Relaxed point defects in MgGa2S4 (C2/c)

Each is one defect in a periodic cell, named by the atoms that it adds and removes. Nearby atoms may have rearranged, and its site needn't be the most stable one. Unless it was free, the lattice is the bulk crystal's, which may come from another functional.

S in place of one Mg atom (Ga24Mg11S49, charge -3, atomic moments summing to 0.6 μB), loosely relaxed in r2SCAN:
84
Lattice="-4.0888 0 12.1518 -12.861 0 -0.017 -6.4305 -11.3149 -0.0085" pbc="T T T"
S -11.178 -10.385 0.016
S -14.585 -8.668 -0.002
S -5.095 -6.624 0.002
S -8.054 -0.856 -0.007
S -7.906 -8.39 0.135
S -8.122 -4.652 0.126
S -4.85 -2.546 0.085
S -1.434 -0.918 0.123
S -13.651 -4.287 0.244
Ga -15.86 -10.451 0.685
Ga -9.236 -2.76 0.704
Ga -15.87 -6.937 0.871
Mg -6.956 -10.396 1.531
Mg -7.031 -6.429 1.586
Ga -11.198 -6.756 2.179
Ga -10.91 -10.4 2.335
Ga -4.51 -2.841 2.391
S -12.466 -1.01 2.889
S -15.63 -10.398 3.018
S -6.046 -8.379 2.958
S -12.131 -4.906 3.041
S -5.977 -4.476 2.979
S -12.227 -8.638 3.079
S -15.518 -6.812 3.062
S -9.081 -6.442 3.111
S -9.063 -2.636 3.061
S -5.706 -0.895 3.088
S -8.888 -10.299 3.175
S -15.362 -2.981 3.18
Ga -16.835 -8.515 3.743
Ga -10.493 -0.897 3.732
Ga -10.106 -4.524 3.926
Mg -14.317 -4.874 4.438
Mg -14.37 -1.027 4.463
Mg -7.963 -8.39 4.578
Ga -5.754 -4.529 5.191
Ga -11.965 -8.427 5.389
Ga -5.427 -0.89 5.396
S -19.914 -10.317 5.949
S -13.439 -2.969 5.935
S -13.366 -6.779 6.027
S -13.099 -10.368 6.102
S -16.545 -8.646 6.052
S -6.781 -6.408 6.062
S -16.532 -4.922 6.056
S -9.951 -4.452 6.146
S -6.778 -2.642 6.081
S -10.22 -0.894 6.077
S -9.89 -8.311 6.206
S -3.393 -0.967 6.197
Ga -17.889 -10.394 6.784
Ga -11.385 -2.827 6.779
Ga -17.544 -6.759 6.981
Mg -8.948 -10.309 7.602
Mg -8.947 -6.358 7.585
Mg -15.36 -2.974 7.591
Ga -13.284 -6.592 8.282
Ga -12.927 -10.355 8.434
Ga -6.534 -2.79 8.419
S -8.093 -4.358 8.903
S -8.05 -8.289 9.015
S -14.511 -0.955 8.988
S -17.701 -10.371 9.105
S -14.227 -8.582 9.137
S -11.103 -6.475 9.086
S -14.232 -4.761 9.066
S -11.082 -2.557 9.075
S -7.734 -0.872 9.122
S -10.878 -10.337 9.206
S -17.386 -6.821 9.19
S -17.327 -2.927 9.156
Ga -18.845 -8.422 9.819
Ga -12.5 -0.905 9.836
Ga -11.18 -4.525 10.303
Mg -10.077 -8.436 10.615
Mg -16.089 -4.755 10.702
Mg -16.459 -1.023 10.689
Ga -8.531 -4.554 11.147
Ga -14.045 -8.5 11.478
Ga -7.502 -0.846 11.47
S -19.263 -5.343 11.656
S -21.973 -10.325 12.023
S -15.465 -6.882 12.105
S -15.32 -2.784 12.053

S in place of one Ga atom (Ga23Mg12S49, charge +1), relaxed in r2SCAN:
84
Lattice="-4.0888 0 12.1518 -12.861 0 -0.017 -6.4305 -11.3149 -0.0085" pbc="T T T"
S -11.133 -10.444 0.021
S -14.537 -4.889 0.021
S -7.907 -8.401 0.057
S -7.909 -4.448 0.064
S -1.456 -1.055 0.14
Ga -15.879 -10.399 0.67
Ga -9.347 -2.814 0.684
Ga -15.558 -6.773 0.872
Mg -7.048 -6.46 1.339
Mg -13.25 -2.957 1.41
Mg -6.993 -10.345 1.492
Ga -11.211 -6.751 2.122
Ga -10.966 -10.415 2.358
S -4.298 -2.882 2.461
S -6.063 -8.276 2.871
S -12.519 -1.039 2.903
S -15.702 -10.383 3
S -9.105 -6.376 3.017
S -12.258 -4.871 2.989
S -5.552 -4.422 2.984
S -9.115 -2.66 3.004
S -8.901 -10.345 3.138
S -12.227 -8.589 3.054
S -15.445 -6.818 3.103
S -5.909 -0.753 3.148
S -15.353 -3.146 3.252
Ga -16.869 -8.467 3.714
Ga -10.472 -0.908 3.72
Ga -10.149 -4.516 3.895
Mg -7.995 -8.364 4.493
Mg -14.327 -0.858 4.63
Mg -14.271 -5.093 4.67
Ga -5.669 -4.454 5.308
Ga -11.943 -8.496 5.369
Ga -5.505 -0.825 5.386
S -19.909 -10.235 5.946
S -13.504 -2.978 5.915
S -16.564 -8.642 6.026
S -6.772 -6.353 5.963
S -10.252 -0.921 6.041
S -13.163 -10.352 6.124
S -13.37 -6.896 6.062
S -10.044 -4.491 6.113
S -6.803 -2.64 6.069
S -9.877 -8.321 6.171
S -16.48 -4.917 6.163
S -3.454 -1.017 6.161
Ga -17.88 -10.395 6.77
Ga -11.428 -2.827 6.75
Ga -17.593 -6.795 6.942
Mg -8.988 -10.322 7.582
Mg -8.98 -6.375 7.559
Mg -15.408 -2.924 7.609
Ga -13.24 -6.795 8.286
Ga -12.947 -10.398 8.43
Ga -6.552 -2.821 8.396
S -8.068 -8.321 8.974
S -7.892 -4.544 8.967
S -14.518 -0.981 8.969
S -17.683 -10.391 9.089
S -14.306 -8.658 9.126
S -11.139 -6.419 9.145
S -14.255 -4.902 9.096
S -11.163 -2.669 9.064
S -7.745 -0.927 9.091
S -10.905 -10.329 9.214
S -17.47 -6.843 9.162
S -17.356 -2.984 9.219
Ga -18.88 -8.487 9.806
Ga -12.49 -0.905 9.792
Ga -12.16 -4.54 9.988
Mg -10.003 -8.399 10.607
Mg -16.449 -4.959 10.597
Mg -16.462 -0.988 10.609
Ga -7.842 -4.569 11.191
Ga -14.081 -8.536 11.436
Ga -7.573 -0.97 11.424
S -8.944 -2.732 11.932
S -22.004 -10.333 12.014
S -15.471 -2.996 11.956
S -18.626 -8.641 12.127
S -15.444 -6.845 12.061
S -8.872 -6.428 12.103
S -12.283 -0.902 12.121

S in place of one Ga atom (Ga23Mg12S49, charge +2, atomic moments summing to 0.7 μB), loosely relaxed in r2SCAN:
84
Lattice="-4.0888 0 12.1518 -12.861 0 -0.017 -6.4305 -11.3149 -0.0085" pbc="T T T"
S -7.933 -8.432 0.033
S -14.598 -4.841 0.051
S -7.91 -4.439 0.053
S -1.495 -1.059 0.149
Ga -15.892 -10.401 0.659
Ga -9.374 -2.822 0.669
Ga -15.593 -6.754 0.865
Mg -7.13 -6.491 1.302
Mg -13.287 -2.968 1.425
Mg -6.978 -10.346 1.493
Ga -11.244 -6.8 2.104
Ga -10.825 -10.371 2.255
S -4.401 -2.77 2.556
S -6.054 -8.25 2.865
S -12.53 -1.05 2.905
S -15.7 -10.393 2.988
S -12.231 -8.701 3.024
S -9.141 -6.403 3.008
S -12.285 -4.917 2.98
S -5.587 -4.338 3.041
S -9.132 -2.677 2.989
S -15.433 -6.814 3.094
S -5.597 -1.002 3.117
S -8.846 -10.309 3.168
S -15.456 -2.886 3.414
Ga -16.858 -8.463 3.708
Ga -10.474 -0.915 3.706
Ga -10.175 -4.534 3.879
Mg -7.959 -8.316 4.516
Mg -14.301 -5.097 4.656
Mg -14.284 -0.813 4.682
Ga -11.909 -8.513 5.339
Ga -5.663 -4.464 5.362
Ga -5.436 -0.9 5.518
S -13.498 -2.985 5.901
S -13.128 -10.397 6.042
S -19.887 -10.196 5.975
S -16.542 -8.646 6.017
S -13.348 -6.915 6.02
S -6.761 -6.357 5.993
S -10.247 -0.926 6.027
S -10.021 -4.488 6.097
S -6.814 -2.651 6.091
S -9.864 -8.332 6.172
S -16.465 -4.924 6.181
S -3.398 -1.003 6.255
Ga -11.413 -2.835 6.736
Ga -17.852 -10.396 6.777
Ga -17.571 -6.813 6.958
Mg -8.947 -10.291 7.635
Mg -9.017 -6.369 7.56
Mg -15.375 -2.958 7.648
Ga -13.237 -6.8 8.246
Ga -12.936 -10.402 8.387
Ga -6.565 -2.824 8.426
S -8.068 -8.3 8.993
S -7.863 -4.575 8.977
S -14.504 -0.988 8.982
S -7.759 -0.913 9.037
S -17.666 -10.39 9.098
S -14.31 -8.671 9.072
S -11.147 -6.429 9.134
S -14.261 -4.921 9.087
S -11.166 -2.68 9.055
S -10.914 -10.332 9.217
S -17.431 -6.872 9.175
S -17.361 -2.978 9.224
Ga -18.875 -8.488 9.811
Ga -12.472 -0.902 9.797
Ga -12.17 -4.551 9.976
Mg -10.011 -8.379 10.607
Mg -16.508 -4.952 10.605
Mg -16.47 -0.999 10.614
Ga -7.902 -4.536 11.205
Ga -14.096 -8.522 11.381
Ga -7.577 -0.954 11.357
S -9.014 -2.659 11.837
S -22.018 -10.336 11.998
S -15.457 -6.844 12.042
S -15.503 -3.004 11.961
S -15.243 -10.438 12.13
S -18.65 -8.628 12.131
S -8.916 -6.4 12.121
S -12.295 -0.907 12.128

Mg in place of one S atom (Ga24Mg13S47, charge +2), loosely relaxed in r2SCAN:
84
Lattice="-4.0888 0 12.1518 -12.861 0 -0.017 -6.4305 -11.3149 -0.0085" pbc="T T T"
S -7.934 -4.434 0.024
S -11.007 -10.393 0.088
S -7.847 -8.281 0.134
S -1.396 -1.039 0.148
Ga -15.835 -10.405 0.683
Ga -9.352 -2.803 0.673
Ga -15.507 -6.797 0.842
Mg -6.992 -10.316 1.346
Mg -6.938 -6.295 1.42
Mg -13.404 -3.032 1.421
Ga -11.271 -6.741 2.096
Ga -4.582 -2.875 2.274
Ga -10.812 -10.403 2.391
S -9.144 -6.278 2.89
S -15.623 -10.402 3.014
S -12.26 -4.878 2.997
S -5.989 -4.485 2.972
S -15.359 -3.2 3.003
S -9.083 -2.666 3.001
S -12.459 -0.942 3.029
S -12.144 -8.654 3.072
S -5.982 -8.368 3.061
S -15.329 -6.853 3.069
S -5.603 -0.914 3.081
S -8.727 -10.284 3.283
Ga -16.678 -8.458 3.815
Ga -10.332 -0.939 3.804
Ga -10.174 -4.481 3.904
Mg -19.288 -10.32 4.393
Mg -8.22 -7.898 4.428
Mg -14.656 -1.402 4.396
Mg -14.375 -5.012 4.587
Ga -5.782 -4.537 5.199
Ga -11.929 -8.506 5.393
Ga -5.45 -0.906 5.416
S -13.477 -3.026 5.938
S -13.318 -6.856 6.018
S -13.114 -10.399 6.097
S -16.56 -8.68 6.096
S -6.824 -6.401 6.057
S -16.551 -4.905 6.071
S -10.012 -4.5 6.115
S -6.783 -2.658 6.099
S -10.245 -0.896 6.095
S -9.832 -8.364 6.205
S -3.381 -0.951 6.207
Ga -18.234 -10.407 6.735
Ga -11.386 -2.811 6.747
Ga -17.55 -6.798 6.93
Mg -8.963 -6.356 7.629
Mg -15.387 -2.966 7.603
Mg -9.098 -10.322 7.712
Ga -13.231 -6.788 8.245
Ga -12.975 -10.405 8.434
Ga -6.547 -2.835 8.423
S -8.036 -8.361 8.946
S -14.494 -0.972 8.935
S -17.71 -10.393 9.024
S -7.992 -4.459 9.037
S -14.287 -8.637 9.143
S -11.134 -6.416 9.141
S -14.257 -4.904 9.075
S -11.15 -2.656 9.064
S -7.743 -0.93 9.147
S -17.494 -6.802 9.154
S -17.339 -2.971 9.214
S -10.961 -10.307 9.303
Ga -18.837 -8.498 9.797
Ga -12.47 -0.895 9.798
Ga -12.16 -4.516 9.955
Mg -9.978 -8.35 10.617
Mg -16.422 -4.936 10.584
Mg -16.413 -0.998 10.613
Ga -7.844 -4.555 11.252
Ga -14.002 -8.459 11.448
Ga -7.515 -0.932 11.461
S -21.956 -10.308 12.003
S -15.486 -6.865 12.041
S -15.51 -2.971 12.03
S -18.582 -8.664 12.115
S -8.847 -6.44 12.136
S -18.6 -4.929 12.102
S -8.884 -2.678 12.132
S -12.261 -0.905 12.123

Mg in place of one S atom (Ga24Mg13S47, charge +4), loosely relaxed in r2SCAN:
84
Lattice="-4.0888 0 12.1518 -12.861 0 -0.017 -6.4305 -11.3149 -0.0085" pbc="T T T"
S -14.559 -8.646 0.023
S -14.581 -4.899 0.021
S -8.163 -0.898 0.034
S -7.943 -8.398 0.111
S -7.9 -4.453 0.119
S -1.472 -1.082 0.128
Ga -9.344 -2.814 0.604
Ga -15.906 -10.409 0.69
Ga -15.6 -6.776 0.897
Mg -7.035 -6.468 1.446
Mg -13.296 -2.983 1.363
Mg -7.062 -10.371 1.503
Ga -11.309 -6.891 2.03
Ga -11.036 -10.442 2.223
Ga -4.816 -2.777 2.172
S -12.447 -4.998 2.853
S -12.651 -1.078 2.899
S -15.767 -10.396 3.031
S -12.317 -8.69 3.031
S -6.174 -8.302 2.992
S -9.259 -6.445 2.993
S -9.437 -2.712 2.972
S -9.021 -10.51 3.098
S -15.617 -6.742 3.138
S -6.082 -4.526 3.14
S -5.879 -0.91 3.056
S -2.969 -3.071 3.49
Ga -16.932 -8.471 3.693
Ga -10.461 -4.673 3.825
Ga -10.649 -0.833 3.753
Mg -8.189 -8.629 4.395
Mg -14.209 -5.127 4.63
Mg -7.862 -3.529 4.588
Mg -14.394 -0.994 4.661
Ga -4.584 -4.086 4.814
Ga -11.898 -8.546 5.335
Ga -5.326 -0.786 5.342
S -19.894 -10.297 5.944
S -13.397 -3.051 5.926
S -13.114 -10.422 6.05
S -16.477 -8.769 6.01
S -13.193 -6.863 6.048
S -9.838 -4.439 6.001
S -10.234 -0.92 6.041
S -6.207 -2.838 6.113
S -9.838 -8.317 6.18
S -16.14 -5.065 6.313
S -3.371 -0.953 6.31
Ga -17.907 -10.422 6.831
Ga -11.362 -2.805 6.795
Ga -16.871 -6.978 7.218
Mg -8.926 -10.294 7.65
Mg -9.197 -6.427 7.736
Mg -15.227 -2.904 7.714
Ga -13.17 -6.804 8.278
Ga -12.912 -10.444 8.382
Ga -6.436 -2.892 8.51
S -8.08 -8.323 9.014
S -7.954 -4.507 8.963
S -14.444 -0.946 9.036
S -17.63 -10.352 9.127
S -14.282 -8.665 9.059
S -17.761 -6.648 9.141
S -14.206 -4.929 9.13
S -11.098 -2.679 9.103
S -7.694 -0.994 9.051
S -10.906 -10.323 9.232
S -11.138 -6.441 9.257
S -17.25 -3.017 9.275
Ga -12.415 -0.896 9.849
Ga -18.898 -8.519 9.853
Ga -12.136 -4.525 10.042
Mg -16.377 -4.971 10.643
Mg -16.443 -0.972 10.628
Mg -10.013 -8.439 10.681
Ga -7.888 -4.604 11.218
Ga -14.063 -8.548 11.385
Ga -7.562 -0.956 11.398
S -15.545 -6.948 11.982
S -15.475 -3 11.961
S -8.961 -2.708 12.048
S -15.264 -10.457 12.064
S -22.038 -10.349 12.076
S -8.914 -6.44 12.132

Mg in place of one S atom (Ga24Mg13S47, charge -2), loosely relaxed in r2SCAN:
84
Lattice="-4.0888 0 12.1518 -12.861 0 -0.017 -6.4305 -11.3149 -0.0085" pbc="T T T"
S -14.525 -8.626 -0.01
S -14.481 -4.932 0.014
S -8.189 -0.898 0.034
S -7.858 -8.276 0.134
S -7.98 -4.46 0.073
S -1.422 -1.007 0.091
Ga -15.88 -10.364 0.705
Ga -9.397 -2.819 0.662
Ga -15.556 -6.752 0.895
Mg -7.15 -10.329 1.521
Mg -13.33 -2.908 1.505
Mg -6.859 -6.264 1.602
Ga -11.19 -6.792 2.17
Ga -11.417 -10.935 2.275
Ga -4.147 -2.265 2.45
Mg -6.689 -1.597 2.836
S -6.108 -8.345 2.917
S -5.979 -4.144 2.925
S -12.503 -0.924 2.911
S -15.648 -10.351 3.038
S -12.11 -4.837 3.015
S -9.135 -2.58 3.001
S -9.166 -10.491 3.096
S -12.266 -8.548 3.055
S -15.606 -6.725 3.118
S -9.055 -6.416 3.065
S -15.075 -3.172 3.179
Ga -16.902 -8.456 3.742
Ga -10.508 -0.818 3.757
Ga -10.065 -4.581 3.967
Mg -8.146 -8.559 4.439
Mg -14.473 -1.037 4.533
Mg -14.253 -4.985 4.606
Ga -5.814 -4.457 5.149
Ga -5.394 -0.971 5.067
Ga -11.983 -8.514 5.317
S -19.949 -10.334 5.916
S -16.587 -8.622 6.045
S -13.343 -6.817 6.013
S -6.801 -6.404 5.962
S -13.41 -2.991 6.001
S -13.076 -10.397 6.091
S -16.561 -4.886 6.056
S -10.23 -0.873 6.063
S -9.913 -8.308 6.191
S -9.911 -4.431 6.17
S -6.795 -2.683 6.169
S -3.446 -1.028 6.261
Ga -17.93 -10.366 6.758
Ga -11.369 -2.813 6.801
Ga -17.619 -6.72 6.916
Mg -9.013 -10.35 7.565
Mg -8.919 -6.392 7.553
Mg -15.416 -2.932 7.575
Ga -13.209 -6.76 8.225
Ga -12.894 -10.4 8.35
Ga -6.511 -2.876 8.4
S -8.06 -8.348 8.998
S -7.824 -4.61 9.024
S -14.482 -0.998 9.011
S -17.686 -10.374 9.083
S -14.207 -8.615 9.103
S -17.429 -6.846 9.145
S -11.113 -6.385 9.135
S -14.24 -4.884 9.089
S -11.091 -2.659 9.121
S -7.667 -0.943 9.055
S -10.883 -10.289 9.253
S -17.315 -3.015 9.255
Ga -18.864 -8.457 9.81
Ga -12.45 -0.906 9.807
Ga -12.15 -4.528 9.991
Mg -16.433 -4.978 10.631
Mg -16.453 -0.968 10.609
Mg -10.003 -8.366 10.667
Ga -7.811 -4.533 11.246
Ga -14.001 -8.516 11.433
Ga -7.555 -0.912 11.374
S -15.176 -10.389 11.979
S -15.524 -2.968 12.004
S -21.999 -10.32 12.064
S -15.372 -6.813 12.084
S -8.871 -6.408 12.13
S -8.78 -2.704 12.075

Mg in place of one S atom (Ga24Mg13S47, charge -4), loosely relaxed in r2SCAN:
84
Lattice="-4.0888 0 12.1518 -12.861 0 -0.017 -6.4305 -11.3149 -0.0085" pbc="T T T"
S -14.421 -4.939 -0.003
S -1.321 -1.009 0.018
S -7.773 -8.304 0.108
S -7.944 -4.494 0.06
Ga -15.726 -10.491 0.713
S -7.847 -0.947 0.663
Ga -15.477 -6.802 0.845
Ga -9.249 -2.792 0.776
Mg -6.951 -10.366 1.48
Mg -13.343 -2.907 1.474
Mg -6.904 -6.368 1.561
Ga -11.198 -6.769 2.175
Ga -11.096 -10.797 2.402
Ga -4.609 -2.496 2.499
Mg -6.801 -0.962 2.843
S -6.016 -8.375 2.893
S -12.451 -0.994 2.896
S -8.902 -10.349 3.044
S -12.184 -4.834 2.982
S -5.825 -4.627 2.953
S -15.65 -10.383 3.103
S -12.21 -8.544 3.064
S -15.378 -6.844 3.07
S -9.086 -6.415 3.077
S -15.25 -3.038 3.066
S -9.105 -2.701 3.15
Ga -16.833 -8.434 3.746
Ga -10.468 -0.907 3.791
Ga -10.142 -4.593 4.005
Mg -8.029 -8.466 4.473
Mg -14.385 -4.896 4.49
Mg -14.49 -1.007 4.452
Ga -5.601 -0.919 5.029
Ga -5.87 -4.567 5.15
Ga -12.016 -8.47 5.343
S -19.944 -10.328 5.861
S -13.485 -2.978 5.897
S -16.577 -8.602 6.037
S -13.321 -6.727 6.003
S -6.837 -6.484 6.035
S -16.586 -4.907 6.047
S -3.589 -0.99 6.063
S -10.274 -0.919 6.086
S -13.17 -10.303 6.159
S -9.919 -8.312 6.165
S -10.064 -4.519 6.21
S -6.837 -2.766 6.16
Ga -17.941 -10.369 6.753
Ga -11.474 -2.835 6.844
Ga -17.606 -6.749 6.948
Mg -15.521 -2.897 7.442
Mg -9.068 -10.363 7.473
Mg -8.968 -6.409 7.595
Ga -13.203 -6.732 8.224
Ga -12.928 -10.353 8.398
Ga -6.536 -2.905 8.398
S -14.618 -1.003 8.706
S -17.68 -10.363 8.989
S -8.046 -8.372 8.972
S -14.237 -8.567 9.126
S -14.237 -4.857 9.059
S -7.895 -4.586 9.054
S -11.213 -2.59 9.086
S -7.659 -0.94 9.07
S -10.896 -10.25 9.234
S -17.49 -6.775 9.17
S -11.119 -6.384 9.164
S -17.329 -3.045 9.224
Ga -18.816 -8.527 9.749
Ga -12.134 -4.454 9.967
Ga -12.763 -0.774 10.063
Mg -16.357 -0.982 10.481
Mg -16.327 -4.934 10.633
Mg -9.918 -8.389 10.652
Ga -7.771 -4.529 11.273
Ga -13.944 -8.503 11.439
Ga -7.493 -0.916 11.397
S -21.856 -10.382 12.028
S -15.084 -10.375 12.02
S -15.386 -2.913 12.021
S -18.56 -8.683 12.093
S -15.322 -6.804 12.085
S -8.796 -6.434 12.124
S -8.756 -2.692 12.083

Mg in place of one S atom (Ga24Mg13S47, charge +3, atomic moments summing to 0.5 μB), relaxed in r2SCAN:
84
Lattice="-4.0888 0 12.1518 -12.861 0 -0.017 -6.4305 -11.3149 -0.0085" pbc="T T T"
S -7.924 -4.427 0.013
S -10.991 -10.394 0.105
S -7.848 -8.278 0.145
S -1.398 -1.048 0.161
Ga -15.83 -10.401 0.659
Ga -9.348 -2.809 0.662
Ga -15.506 -6.791 0.825
Mg -6.999 -10.32 1.339
Mg -6.95 -6.283 1.403
Mg -13.429 -3.064 1.402
Ga -11.283 -6.745 2.096
Ga -4.592 -2.875 2.265
Ga -10.797 -10.403 2.407
S -9.151 -6.273 2.877
S -15.593 -10.406 3.002
S -12.271 -4.878 2.998
S -6.005 -4.485 2.958
S -15.371 -3.212 2.997
S -9.065 -2.681 2.991
S -12.456 -0.941 3.049
S -12.142 -8.661 3.077
S -5.974 -8.373 3.089
S -15.303 -6.855 3.053
S -5.594 -0.91 3.088
S -8.696 -10.282 3.311
Ga -16.657 -8.46 3.745
Ga -10.31 -0.948 3.73
Ga -10.188 -4.485 3.893
Mg -19.215 -10.325 4.394
Mg -8.258 -7.891 4.421
Mg -14.694 -1.403 4.374
Mg -14.38 -5.007 4.586
Ga -5.807 -4.525 5.181
Ga -11.953 -8.503 5.395
Ga -5.461 -0.908 5.42
S -13.496 -3.012 5.933
S -13.384 -6.881 6.021
S -13.125 -10.403 6.103
S -16.529 -8.615 6.069
S -6.845 -6.398 6.052
S -16.574 -4.892 6.06
S -10.011 -4.493 6.106
S -6.796 -2.655 6.105
S -10.223 -0.952 6.059
S -9.855 -8.36 6.213
S -3.388 -0.942 6.212
Ga -17.783 -10.41 6.835
Ga -11.429 -2.871 6.772
Ga -17.597 -6.736 6.955
Mg -8.976 -6.352 7.634
Mg -15.403 -2.96 7.607
Mg -9.188 -10.319 7.742
Ga -13.249 -6.795 8.249
Ga -12.994 -10.407 8.44
Ga -6.551 -2.832 8.429
S -8.038 -8.374 8.922
S -14.491 -0.952 8.917
S -7.995 -4.464 9.03
S -17.678 -10.389 9.102
S -11.146 -6.423 9.13
S -14.263 -4.9 9.07
S -11.148 -2.663 9.062
S -14.301 -8.64 9.157
S -17.475 -6.81 9.16
S -17.341 -2.969 9.217
S -7.755 -0.932 9.153
S -10.996 -10.308 9.348
Ga -18.859 -8.463 9.804
Ga -12.482 -0.921 9.802
Ga -12.167 -4.53 9.953
Mg -9.983 -8.341 10.622
Mg -16.403 -4.922 10.594
Mg -16.417 -1.002 10.618
Ga -7.856 -4.549 11.246
Ga -14.005 -8.455 11.461
Ga -7.515 -0.939 11.468
S -21.956 -10.305 12.004
S -15.497 -6.862 12.042
S -15.511 -2.961 12.038
S -18.575 -8.66 12.105
S -8.849 -6.441 12.132
S -18.604 -4.932 12.08
S -8.896 -2.678 12.128
S -12.257 -0.906 12.117

Mg in place of one S atom (Ga24Mg13S47, charge +1, atomic moments summing to 0.6 μB), loosely relaxed in r2SCAN:
84
Lattice="-4.0888 0 12.1518 -12.861 0 -0.017 -6.4305 -11.3149 -0.0085" pbc="T T T"
S -14.512 -8.658 -0.015
S -7.955 -4.446 0.038
S -8.191 -0.912 0
S -7.9 -8.318 0.131
S -1.449 -0.997 0.147
Ga -15.854 -10.403 0.703
Ga -9.371 -2.812 0.693
Ga -15.529 -6.785 0.849
Mg -7.036 -10.311 1.422
Mg -6.96 -6.334 1.432
Mg -13.427 -2.99 1.43
Ga -11.275 -6.767 2.106
Ga -10.733 -10.426 2.232
Ga -4.593 -2.846 2.29
S -9.143 -6.318 2.929
S -15.601 -10.404 3.026
S -5.945 -8.347 3.022
S -12.253 -4.869 2.979
S -5.936 -4.533 2.958
S -15.357 -3.14 3.033
S -9.074 -2.689 3.015
S -12.429 -0.943 3.031
S -12.136 -8.664 3.056
S -15.324 -6.828 3.071
S -5.631 -0.924 3.077
S -8.685 -10.281 3.454
Ga -16.663 -8.446 3.801
Ga -10.313 -0.949 3.81
Ga -10.176 -4.506 3.91
Mg -19.237 -10.292 4.423
Mg -14.647 -1.32 4.435
Mg -8.212 -7.975 4.469
Mg -14.368 -4.974 4.578
Ga -5.772 -4.556 5.186
Ga -11.932 -8.492 5.351
Ga -5.458 -0.917 5.377
S -13.473 -2.995 5.949
S -13.314 -6.824 5.992
S -13.107 -10.396 6.063
S -16.556 -8.682 6.08
S -6.815 -6.418 6.058
S -16.544 -4.905 6.08
S -10.04 -4.526 6.124
S -6.781 -2.689 6.085
S -10.208 -0.916 6.098
S -9.865 -8.339 6.243
S -3.416 -0.98 6.244
Ga -11.374 -2.806 6.75
Ga -18.244 -10.436 6.804
Ga -17.535 -6.808 6.925
Mg -8.942 -6.363 7.641
Mg -15.378 -2.954 7.621
Mg -9.09 -10.322 7.678
Ga -13.207 -6.763 8.212
Ga -12.963 -10.402 8.39
Ga -6.523 -2.846 8.396
S -8.025 -8.38 8.963
S -7.978 -4.461 9.033
S -14.481 -0.952 8.959
S -17.655 -10.396 9.103
S -14.265 -8.616 9.075
S -14.249 -4.896 9.076
S -11.146 -2.657 9.076
S -7.719 -0.945 9.083
S -17.501 -6.796 9.153
S -11.123 -6.41 9.151
S -17.33 -2.977 9.233
S -10.954 -10.309 9.285
Ga -18.821 -8.506 9.816
Ga -12.453 -0.888 9.827
Ga -12.157 -4.517 9.969
Mg -9.994 -8.374 10.632
Mg -16.415 -4.944 10.598
Mg -16.432 -0.978 10.626
Ga -7.852 -4.544 11.252
Ga -14.051 -8.498 11.392
Ga -7.561 -0.899 11.402
S -15.257 -10.398 11.963
S -21.985 -10.31 12.043
S -15.46 -6.842 12.04
S -15.528 -2.961 12.034
S -8.864 -6.437 12.126
S -18.612 -4.919 12.112
S -8.884 -2.675 12.132

Mg in place of one S atom (Ga24Mg13S47, charge -1, atomic moments summing to 0.5 μB), loosely relaxed in r2SCAN:
84
Lattice="-4.0888 0 12.1518 -12.861 0 -0.017 -6.4305 -11.3149 -0.0085" pbc="T T T"
S -4.767 -6.411 -0.007
S -14.479 -4.938 0.01
S -8.184 -0.914 0.047
S -7.853 -8.294 0.135
S -7.964 -4.457 0.063
S -1.421 -1.012 0.106
Ga -15.869 -10.379 0.704
Ga -9.401 -2.832 0.66
Ga -15.534 -6.774 0.892
Mg -7.063 -10.321 1.52
Mg -6.899 -6.286 1.541
Mg -13.335 -2.93 1.511
Ga -11.209 -6.901 2.179
Ga -4.159 -2.343 2.183
Ga -11.08 -11.071 2.297
S -6.057 -8.305 2.913
S -5.909 -3.973 2.911
S -12.493 -0.953 2.908
S -15.639 -10.383 3.04
S -12.177 -4.942 3.008
S -9.175 -2.624 3.003
Mg -6.786 -1.548 2.958
S -9.024 -10.424 3.125
S -12.189 -8.75 3.055
S -15.486 -6.792 3.114
S -9.072 -6.421 3.052
S -15.151 -3.083 3.161
Ga -16.862 -8.454 3.759
Ga -10.509 -0.839 3.769
Ga -10.135 -4.617 3.961
Mg -8.063 -8.458 4.489
Mg -14.453 -0.993 4.544
Mg -14.31 -4.97 4.589
Ga -5.772 -4.381 5.151
Ga -5.496 -0.844 5.166
Ga -11.983 -8.512 5.327
S -19.935 -10.305 5.927
S -6.801 -6.34 5.921
S -13.334 -6.805 6.009
S -13.451 -2.976 5.971
S -13.14 -10.344 6.15
S -16.583 -8.603 6.063
S -16.557 -4.862 6.053
S -10.242 -0.88 6.074
S -9.91 -8.31 6.189
S -9.956 -4.434 6.159
S -6.817 -2.646 6.172
S -3.486 -0.989 6.225
Ga -17.919 -10.36 6.776
Ga -11.407 -2.811 6.793
Ga -17.633 -6.704 6.906
Mg -8.949 -6.385 7.547
Mg -9.016 -10.339 7.566
Mg -15.439 -2.898 7.566
Ga -13.226 -6.781 8.23
Ga -12.91 -10.381 8.403
Ga -6.526 -2.863 8.41
S -8.066 -8.33 8.989
S -7.883 -4.573 9.009
S -14.496 -0.989 9.007
S -17.68 -10.376 9.098
S -14.247 -8.625 9.137
S -17.466 -6.823 9.136
S -11.128 -6.399 9.139
S -14.255 -4.894 9.079
S -11.119 -2.664 9.109
S -7.693 -0.929 9.057
S -17.33 -3.011 9.249
S -10.888 -10.296 9.26
Ga -18.87 -8.463 9.803
Ga -12.461 -0.905 9.808
Ga -12.168 -4.538 9.98
Mg -16.42 -4.985 10.621
Mg -16.452 -0.979 10.616
Mg -10.003 -8.366 10.656
Ga -7.784 -4.579 11.223
Ga -7.527 -0.907 11.349
Ga -14.008 -8.525 11.46
S -15.53 -2.988 12.006
S -8.782 -2.717 12.028
S -15.169 -10.432 12.06
S -21.986 -10.323 12.052
S -18.605 -8.642 12.131
S -15.392 -6.846 12.096
